Relaxed structures: P63/mmc Zr(0001) on Fm-3m Au(110)

5 cells of Zr(0001) on 4 of Au(110), with [1-100] along [1-10]; the film is strained by +3.7% and +1.6% in the plane and −1.8% along its normal. The learned potential PET-MAD placed the film on the substrate, for up to three pairs of terminations. DFT then relaxed up to 6 Å on each side of the interface, with the rest of the substrate held and the rest of the film rigid, and the same atoms of each slab alone.

The interface (Au32Zr25), relaxed in r2SCAN+rVV10:
57
Lattice="-5.8147 0 0 -2.9074 -8.2232 0 0 0 35.84" pbc="T T F"
Au -7.262 -6.171 6.863
Au -4.355 -6.171 6.863
Au -4.355 -2.059 6.863
Au -1.447 -2.059 6.863
Au -5.81 -4.115 8.122
Au -2.903 -4.115 8.122
Au -5.81 -0.004 8.122
Au -2.903 -0.004 8.122
Au -7.264 -6.169 9.706
Au -4.357 -6.169 9.706
Au -4.357 -2.057 9.706
Au -1.45 -2.057 9.706
Au -5.813 -4.111 11.12
Au -2.906 -4.111 11.12
Au -5.813 0.001 11.12
Au -2.906 0.001 11.12
Au -7.262 -6.168 12.595
Au -4.359 -6.151 12.582
Au -1.447 -2.067 12.582
Au -4.364 -2.046 12.596
Au -2.917 -8.204 14.027
Au -5.805 -4.104 14.044
Au -2.899 -4.11 14.038
Au -2.885 -0.006 14.013
Au -7.24 -6.161 15.521
Au -4.367 -6.131 15.532
Au -1.442 -2.076 15.525
Au -4.339 -2.049 15.521
Au -8.706 -8.204 16.917
Au -2.876 -0.006 16.922
Au -2.904 -4.156 16.982
Au -5.814 -4.051 16.983
Zr -4.312 -6.449 18.689
Zr -1.394 -1.742 18.694
Zr -7.258 -8.209 19.227
Zr -7.21 -4.974 19.165
Zr -4.312 -3.216 19.155
Zr -5.255 -8.208 21.384
Zr -2.591 -6.522 21.499
Zr -5.324 -5.023 21.482
Zr -2.429 -3.168 21.477
Zr -5.502 -1.684 21.503
Zr -7.242 -8.215 24.007
Zr -4.335 -6.571 24.007
Zr -7.242 -4.926 24.007
Zr -4.335 -3.281 24.007
Zr -1.427 -1.637 24.007
Zr -5.351 -8.222 26.584
Zr -2.443 -6.577 26.584
Zr -5.351 -4.932 26.584
Zr -2.443 -3.288 26.584
Zr -5.351 -1.643 26.584
Zr -4.361 -6.581 28.972
Zr -7.269 -4.936 28.972
Zr -4.361 -3.292 28.972
Zr -1.454 -1.647 28.972
Zr -4.361 -0.002 28.972

The strained slab of P63/mmc Zr(0001) alone (Zr25), relaxed in r2SCAN+rVV10:
25
Lattice="-5.8147 0 0 -2.9074 -8.2232 0 0 0 23.04" pbc="T T F"
Zr -7.265 -8.204 6.556
Zr -4.359 -6.555 6.553
Zr -7.263 -4.914 6.556
Zr -4.364 -3.265 6.555
Zr -1.449 -1.622 6.553
Zr -5.338 -8.195 8.943
Zr -2.436 -6.552 8.944
Zr -5.34 -4.908 8.945
Zr -2.435 -3.261 8.943
Zr -5.343 -1.62 8.945
Zr -7.234 -8.187 11.522
Zr -4.327 -6.542 11.522
Zr -7.234 -4.898 11.522
Zr -4.327 -3.253 11.522
Zr -1.419 -1.608 11.522
Zr -5.343 -8.193 14.1
Zr -2.435 -6.549 14.1
Zr -5.343 -4.904 14.1
Zr -2.435 -3.259 14.1
Zr -5.343 -1.615 14.1
Zr -7.261 -8.197 16.487
Zr -4.353 -6.552 16.487
Zr -7.261 -4.908 16.487
Zr -4.353 -3.263 16.487
Zr -1.446 -1.618 16.487
